Relaxed surfaces of Mg3B4HLiSn (P3m1)

Miller indices refer to the conventional cell with roughly a = 3.1 Å, c = 14.2 Å. A slab's termination, or an adsorbate's site, needn't be the most stable one. Unless it was free, the lattice is the bulk crystal's, which may come from another functional.

A (0001) slab (4 B, 1 H, 1 Li, 3 Mg and 1 Sn atoms), relaxed in r2SCAN with the first 4 atoms held:
10
Lattice="3.1345 0 0 -1.5673 2.7146 0 0 0 27.2003" pbc="T T F"
Mg 0 0 11.979
B 1.567 0.905 13.584
B 0 1.81 13.602
Mg 0 0 15.328
Li 1.567 0.905 7.24
Sn 0 1.81 9.442
B 1.567 0.905 17.087
B 0 1.81 17.052
Mg 0 0 18.866
H 0 1.81 19.823

A (0001) slab (8 B, 2 H, 2 Li, 6 Mg and 2 Sn atoms), relaxed in r2SCAN with the first 8 atoms held:
20
Lattice="3.1345 0 0 0 5.4291 0 0 0 28.5068" pbc="T T F"
Mg 0 0 13.285
Mg 1.567 2.715 13.285
B 1.567 0.905 14.89
B 0 1.81 14.909
B 0 3.619 14.89
B 1.567 4.524 14.909
Mg 0 0 16.635
Mg 1.567 2.715 16.635
H 1.567 4.524 7.602
Li 0 3.8 8.23
Li 1.567 0.668 8.432
Sn 0 1.84 10.536
Sn 1.567 4.537 10.881
B 1.567 0.902 18.347
B 0 1.812 18.305
B 0 3.587 18.404
B 1.567 4.5 18.418
Mg 0 0.054 19.941
Mg 1.567 2.608 20.036
H 0 1.697 21.099
